Relaxed structures from a DFT study of Ta(HI)(NH)I adsorbed on N-terminated ε-TaN(10-11)

They can include metastable forms and reference structures, such as a clean host or a free molecule. Learned potentials proposed many of the starting structures, and made any amorphous part.

A slab (H2I2N49Ta49), relaxed in rev-vdW-DF2 with the first 56 atoms held:
102
Lattice="10.7408 0 0 0 10.4199 0 0 0 27.5" pbc="T T F"
N 3.712 1.023 6
N 9.083 3.628 6
N 3.712 6.233 6
N 9.083 8.838 6
Ta 5.541 0 6.553
Ta 0.17 2.605 6.553
Ta 5.541 5.21 6.553
Ta 0.17 7.815 6.553
Ta 2.224 0 6.961
N 7.594 0.559 6.961
Ta 7.594 2.605 6.961
N 2.224 3.164 6.961
Ta 2.224 5.21 6.961
N 7.594 5.769 6.961
Ta 7.594 7.815 6.961
N 2.224 8.374 6.961
Ta 9.648 0 7.369
Ta 4.277 2.605 7.369
Ta 9.648 5.21 7.369
Ta 4.277 7.815 7.369
N 0.735 1.023 7.922
N 6.106 3.628 7.922
N 0.735 6.233 7.922
N 6.106 8.838 7.922
N 5.292 1.023 8.447
N 10.662 3.628 8.447
N 5.292 6.233 8.447
N 10.662 8.838 8.447
Ta 7.12 0 9
Ta 1.75 2.605 9
Ta 7.12 5.21 9
Ta 1.75 7.815 9
Ta 3.803 0 9.408
N 9.174 0.559 9.408
Ta 9.174 2.605 9.408
N 3.803 3.164 9.408
Ta 3.803 5.21 9.408
N 9.174 5.769 9.408
Ta 9.174 7.815 9.408
N 3.803 8.374 9.408
Ta 0.486 0 9.816
Ta 5.857 2.605 9.816
Ta 0.486 5.21 9.816
Ta 5.857 7.815 9.816
N 2.315 1.023 10.369
N 7.685 3.628 10.369
N 2.315 6.233 10.369
N 7.685 8.838 10.369
N 6.872 1.023 10.894
N 1.501 3.628 10.894
N 6.872 6.233 10.894
N 1.501 8.838 10.894
Ta 8.7 0 11.447
Ta 3.33 2.605 11.447
Ta 8.7 5.21 11.447
Ta 3.33 7.815 11.447
N 5.377 8.376 11.845
N 0.021 0.537 11.867
Ta 0.033 2.577 11.851
N 5.387 3.158 11.851
Ta 5.397 5.198 11.86
N 0.008 5.764 11.851
Ta 0.006 7.81 11.862
Ta 5.391 10.413 11.856
Ta 2.081 0.007 12.276
Ta 7.447 2.605 12.26
Ta 2.061 5.205 12.271
Ta 7.431 7.806 12.269
N 3.906 1.019 12.806
N 9.293 3.612 12.784
N 3.889 6.221 12.789
N 9.25 8.839 12.806
N 8.432 1.008 13.32
N 3.054 3.613 13.338
N 8.443 6.199 13.345
N 3.017 8.808 13.361
Ta 4.978 2.632 13.924
Ta 10.356 5.176 13.918
Ta 4.895 7.797 13.88
Ta 10.357 10.39 13.947
Ta 6.9 0.053 14.278
N 1.651 0.578 14.332
Ta 1.522 2.588 14.275
N 7.034 3.18 14.316
Ta 6.911 5.183 14.286
N 1.631 5.77 14.344
Ta 1.46 7.782 14.264
N 6.928 8.43 14.288
Ta 9.104 2.629 14.593
Ta 3.742 5.23 14.601
Ta 3.739 0.03 14.66
Ta 9.001 7.787 14.692
N 5.42 1.041 15.123
N 0.017 3.56 15.162
N 10.737 8.752 15.158
N 5.409 6.203 15.344
N 4.664 8.835 15.742
Ta 6.482 7.689 16.206
H 3.967 8.481 16.42
I 8.788 6.233 17.154
H 9.134 7.109 18.639
I 6.317 8.7 18.741

A slab (H2I2N49Ta49), relaxed in rev-vdW-DF2 with the first 56 atoms held:
102
Lattice="10.7408 0 0 0 10.4199 0 0 0 27.5" pbc="T T F"
N 3.712 1.023 6
N 9.083 3.628 6
N 3.712 6.233 6
N 9.083 8.838 6
Ta 5.541 0 6.553
Ta 0.17 2.605 6.553
Ta 5.541 5.21 6.553
Ta 0.17 7.815 6.553
Ta 2.224 0 6.961
N 7.594 0.559 6.961
Ta 7.594 2.605 6.961
N 2.224 3.164 6.961
Ta 2.224 5.21 6.961
N 7.594 5.769 6.961
Ta 7.594 7.815 6.961
N 2.224 8.374 6.961
Ta 9.648 0 7.369
Ta 4.277 2.605 7.369
Ta 9.648 5.21 7.369
Ta 4.277 7.815 7.369
N 0.735 1.023 7.922
N 6.106 3.628 7.922
N 0.735 6.233 7.922
N 6.106 8.838 7.922
N 5.292 1.023 8.447
N 10.662 3.628 8.447
N 5.292 6.233 8.447
N 10.662 8.838 8.447
Ta 7.12 0 9
Ta 1.75 2.605 9
Ta 7.12 5.21 9
Ta 1.75 7.815 9
Ta 3.803 0 9.408
N 9.174 0.559 9.408
Ta 9.174 2.605 9.408
N 3.803 3.164 9.408
Ta 3.803 5.21 9.408
N 9.174 5.769 9.408
Ta 9.174 7.815 9.408
N 3.803 8.374 9.408
Ta 0.486 0 9.816
Ta 5.857 2.605 9.816
Ta 0.486 5.21 9.816
Ta 5.857 7.815 9.816
N 2.315 1.023 10.369
N 7.685 3.628 10.369
N 2.315 6.233 10.369
N 7.685 8.838 10.369
N 6.872 1.023 10.894
N 1.501 3.628 10.894
N 6.872 6.233 10.894
N 1.501 8.838 10.894
Ta 8.7 0 11.447
Ta 3.33 2.605 11.447
Ta 8.7 5.21 11.447
Ta 3.33 7.815 11.447
Ta 0.021 2.599 11.846
N 5.393 3.179 11.805
Ta 0.017 7.807 11.849
N 0.012 0.559 11.858
Ta 5.379 5.211 11.862
N 0.016 5.766 11.861
N 5.378 8.367 11.863
Ta 5.392 10.409 11.866
Ta 7.457 2.595 12.251
Ta 2.073 5.219 12.28
Ta 7.432 7.812 12.265
Ta 2.067 10.418 12.272
N 3.901 1.024 12.799
N 9.291 3.628 12.79
N 3.885 6.236 12.825
N 9.265 8.835 12.79
N 8.402 0.982 13.344
N 3.059 3.592 13.313
N 8.405 6.208 13.34
N 3.041 8.806 13.392
Ta 10.326 0.031 13.927
Ta 5.016 2.63 13.85
Ta 10.354 5.224 13.95
Ta 4.983 7.792 13.938
Ta 6.832 0.011 14.293
N 1.589 0.602 14.277
N 7.041 3.189 14.277
Ta 6.86 5.199 14.274
N 1.607 5.832 14.293
Ta 1.459 7.823 14.258
N 6.987 8.413 14.317
Ta 1.558 2.607 14.384
Ta 9.111 2.637 14.599
Ta 9.081 7.856 14.594
Ta 3.65 0.075 14.671
Ta 3.707 5.076 14.689
N 10.713 3.6 15.188
N 5.353 6.158 15.163
N 10.713 8.806 15.161
N 5.389 1.09 15.27
N 2.713 3.732 16.062
Ta 4.095 2.311 16.4
H 2.015 4.054 16.75
I 3.114 10.286 17.526
I 6.296 3.127 17.923
H 6.841 2.071 19.16

A slab (H2I2N49Ta49), relaxed in rev-vdW-DF2 with the first 56 atoms held:
102
Lattice="10.7408 0 0 0 10.4199 0 0 0 27.5" pbc="T T F"
N 3.712 1.023 6
N 9.083 3.628 6
N 3.712 6.233 6
N 9.083 8.838 6
Ta 5.541 0 6.553
Ta 0.17 2.605 6.553
Ta 5.541 5.21 6.553
Ta 0.17 7.815 6.553
Ta 2.224 0 6.961
N 7.594 0.559 6.961
Ta 7.594 2.605 6.961
N 2.224 3.164 6.961
Ta 2.224 5.21 6.961
N 7.594 5.769 6.961
Ta 7.594 7.815 6.961
N 2.224 8.374 6.961
Ta 9.648 0 7.369
Ta 4.277 2.605 7.369
Ta 9.648 5.21 7.369
Ta 4.277 7.815 7.369
N 0.735 1.023 7.922
N 6.106 3.628 7.922
N 0.735 6.233 7.922
N 6.106 8.838 7.922
N 5.292 1.023 8.447
N 10.662 3.628 8.447
N 5.292 6.233 8.447
N 10.662 8.838 8.447
Ta 7.12 0 9
Ta 1.75 2.605 9
Ta 7.12 5.21 9
Ta 1.75 7.815 9
Ta 3.803 0 9.408
N 9.174 0.559 9.408
Ta 9.174 2.605 9.408
N 3.803 3.164 9.408
Ta 3.803 5.21 9.408
N 9.174 5.769 9.408
Ta 9.174 7.815 9.408
N 3.803 8.374 9.408
Ta 0.486 0 9.816
Ta 5.857 2.605 9.816
Ta 0.486 5.21 9.816
Ta 5.857 7.815 9.816
N 2.315 1.023 10.369
N 7.685 3.628 10.369
N 2.315 6.233 10.369
N 7.685 8.838 10.369
N 6.872 1.023 10.894
N 1.501 3.628 10.894
N 6.872 6.233 10.894
N 1.501 8.838 10.894
Ta 8.7 0 11.447
Ta 3.33 2.605 11.447
Ta 8.7 5.21 11.447
Ta 3.33 7.815 11.447
N 0.023 0.574 11.805
Ta 5.387 5.202 11.849
Ta 5.391 10.415 11.846
Ta 0.008 2.606 11.862
N 5.386 3.161 11.861
N 0.008 5.762 11.863
Ta 0.021 7.804 11.866
N 5.382 8.374 11.858
Ta 7.444 2.614 12.28
Ta 2.062 5.207 12.265
Ta 7.437 7.813 12.272
Ta 2.086 10.409 12.251
N 3.921 1.023 12.79
N 9.256 3.631 12.825
N 3.894 6.23 12.79
N 9.271 8.839 12.799
N 8.43 0.987 13.313
N 3.034 3.603 13.34
N 3.032 8.797 13.343
N 8.412 6.201 13.392
Ta 10.387 0.025 13.851
Ta 4.984 2.619 13.95
Ta 10.354 5.187 13.939
Ta 4.956 7.846 13.927
N 1.671 0.584 14.277
Ta 1.49 2.595 14.274
N 6.977 3.227 14.293
Ta 6.829 5.218 14.258
N 1.617 5.808 14.317
Ta 1.462 7.826 14.293
N 6.959 8.417 14.277
Ta 6.928 0.002 14.384
Ta 3.741 0.032 14.599
Ta 3.71 5.251 14.594
Ta 9.077 2.471 14.688
Ta 9.02 7.889 14.671
N 5.343 0.995 15.188
N 10.724 3.553 15.162
N 5.342 6.201 15.161
N 0.019 8.904 15.271
N 8.084 1.127 16.062
Ta 9.464 10.125 16.4
H 7.388 1.449 16.752
I 8.484 7.68 17.525
I 0.922 0.533 17.92
H 1.464 9.905 19.164

A slab (H2I2N49Ta49), relaxed in rev-vdW-DF2 with the first 56 atoms held:
102
Lattice="10.7408 0 0 0 10.4199 0 0 0 27.5" pbc="T T F"
N 3.712 1.023 6
N 9.083 3.628 6
N 3.712 6.233 6
N 9.083 8.838 6
Ta 5.541 0 6.553
Ta 0.17 2.605 6.553
Ta 5.541 5.21 6.553
Ta 0.17 7.815 6.553
Ta 2.224 0 6.961
N 7.594 0.559 6.961
Ta 7.594 2.605 6.961
N 2.224 3.164 6.961
Ta 2.224 5.21 6.961
N 7.594 5.769 6.961
Ta 7.594 7.815 6.961
N 2.224 8.374 6.961
Ta 9.648 0 7.369
Ta 4.277 2.605 7.369
Ta 9.648 5.21 7.369
Ta 4.277 7.815 7.369
N 0.735 1.023 7.922
N 6.106 3.628 7.922
N 0.735 6.233 7.922
N 6.106 8.838 7.922
N 5.292 1.023 8.447
N 10.662 3.628 8.447
N 5.292 6.233 8.447
N 10.662 8.838 8.447
Ta 7.12 0 9
Ta 1.75 2.605 9
Ta 7.12 5.21 9
Ta 1.75 7.815 9
Ta 3.803 0 9.408
N 9.174 0.559 9.408
Ta 9.174 2.605 9.408
N 3.803 3.164 9.408
Ta 3.803 5.21 9.408
N 9.174 5.769 9.408
Ta 9.174 7.815 9.408
N 3.803 8.374 9.408
Ta 0.486 0 9.816
Ta 5.857 2.605 9.816
Ta 0.486 5.21 9.816
Ta 5.857 7.815 9.816
N 2.315 1.023 10.369
N 7.685 3.628 10.369
N 2.315 6.233 10.369
N 7.685 8.838 10.369
N 6.872 1.023 10.894
N 1.501 3.628 10.894
N 6.872 6.233 10.894
N 1.501 8.838 10.894
Ta 8.7 0 11.447
Ta 3.33 2.605 11.447
Ta 8.7 5.21 11.447
Ta 3.33 7.815 11.447
Ta 0.018 7.812 11.849
N 5.394 8.392 11.801
Ta 5.377 0.003 11.86
N 0.016 0.554 11.862
Ta 0.018 2.596 11.85
N 5.378 3.157 11.864
Ta 5.393 5.199 11.863
N 0.014 5.77 11.859
Ta 7.457 7.807 12.249
Ta 2.072 0.007 12.282
Ta 7.433 2.601 12.265
Ta 2.069 5.206 12.272
N 3.884 1.027 12.824
N 9.267 3.625 12.79
N 3.903 6.234 12.793
N 9.287 8.839 12.795
N 8.407 1 13.338
N 8.409 6.193 13.341
N 3.059 8.798 13.316
N 3.039 3.593 13.4
Ta 5.021 7.839 13.84
Ta 4.981 2.581 13.938
Ta 10.327 5.24 13.927
Ta 10.35 0.009 13.952
N 1.605 0.615 14.296
Ta 1.459 2.608 14.259
N 6.988 3.2 14.319
Ta 6.849 5.219 14.294
N 1.59 5.821 14.278
N 7.028 8.403 14.265
Ta 6.862 10.41 14.269
Ta 1.544 7.821 14.386
Ta 9.083 2.648 14.594
Ta 9.098 7.837 14.609
Ta 3.651 5.316 14.671
Ta 3.708 10.286 14.685
N 5.354 0.944 15.163
N 10.716 3.597 15.163
N 10.707 8.805 15.195
N 5.412 6.302 15.274
N 2.744 8.938 16.077
Ta 4.099 7.49 16.402
H 2.031 9.238 16.761
I 3.128 5.045 17.539
I 6.797 7.612 17.676
H 6.646 8.883 18.753

A slab (H2I2N49Ta49), relaxed in rev-vdW-DF2 with the first 56 atoms held:
102
Lattice="10.7408 0 0 0 10.4199 0 0 0 27.5" pbc="T T F"
N 3.712 1.023 6
N 9.083 3.628 6
N 3.712 6.233 6
N 9.083 8.838 6
Ta 5.541 0 6.553
Ta 0.17 2.605 6.553
Ta 5.541 5.21 6.553
Ta 0.17 7.815 6.553
Ta 2.224 0 6.961
N 7.594 0.559 6.961
Ta 7.594 2.605 6.961
N 2.224 3.164 6.961
Ta 2.224 5.21 6.961
N 7.594 5.769 6.961
Ta 7.594 7.815 6.961
N 2.224 8.374 6.961
Ta 9.648 0 7.369
Ta 4.277 2.605 7.369
Ta 9.648 5.21 7.369
Ta 4.277 7.815 7.369
N 0.735 1.023 7.922
N 6.106 3.628 7.922
N 0.735 6.233 7.922
N 6.106 8.838 7.922
N 5.292 1.023 8.447
N 10.662 3.628 8.447
N 5.292 6.233 8.447
N 10.662 8.838 8.447
Ta 7.12 0 9
Ta 1.75 2.605 9
Ta 7.12 5.21 9
Ta 1.75 7.815 9
Ta 3.803 0 9.408
N 9.174 0.559 9.408
Ta 9.174 2.605 9.408
N 3.803 3.164 9.408
Ta 3.803 5.21 9.408
N 9.174 5.769 9.408
Ta 9.174 7.815 9.408
N 3.803 8.374 9.408
Ta 0.486 0 9.816
Ta 5.857 2.605 9.816
Ta 0.486 5.21 9.816
Ta 5.857 7.815 9.816
N 2.315 1.023 10.369
N 7.685 3.628 10.369
N 2.315 6.233 10.369
N 7.685 8.838 10.369
N 6.872 1.023 10.894
N 1.501 3.628 10.894
N 6.872 6.233 10.894
N 1.501 8.838 10.894
Ta 8.7 0 11.447
Ta 3.33 2.605 11.447
Ta 8.7 5.21 11.447
Ta 3.33 7.815 11.447
N 5.38 8.385 11.844
Ta 5.394 0.002 11.864
N 0.021 0.54 11.862
Ta 0.031 2.579 11.851
N 5.388 3.161 11.853
Ta 5.394 5.204 11.861
N 0.009 5.758 11.85
Ta 0.01 7.805 11.856
Ta 2.078 0.006 12.277
Ta 7.444 2.604 12.265
Ta 2.063 5.203 12.268
Ta 7.433 7.808 12.266
N 3.901 1.017 12.809
N 9.286 3.612 12.788
N 3.889 6.231 12.785
N 9.256 8.835 12.792
N 8.434 1.002 13.328
N 3.051 3.613 13.334
N 8.438 6.19 13.342
N 3.025 8.809 13.372
Ta 4.972 2.637 13.925
Ta 10.36 5.174 13.916
Ta 4.899 7.807 13.874
Ta 10.36 10.392 13.933
N 1.65 0.579 14.334
Ta 1.515 2.59 14.275
N 7.024 3.192 14.315
Ta 6.891 5.197 14.305
N 1.635 5.768 14.339
Ta 1.457 7.781 14.255
N 6.961 8.447 14.273
Ta 6.922 0.085 14.368
Ta 9.094 2.614 14.594
Ta 3.747 5.246 14.598
Ta 3.728 0.033 14.671
Ta 9.028 7.767 14.661
N 5.362 1.068 15.142
N 0.013 3.56 15.162
N 10.735 8.756 15.157
N 5.381 6.221 15.371
N 4.627 8.829 15.762
Ta 6.527 7.759 16.142
H 3.897 8.31 16.281
I 8.734 6.323 17.164
I 7.467 10.105 17.392
H 9.24 7.327 18.559
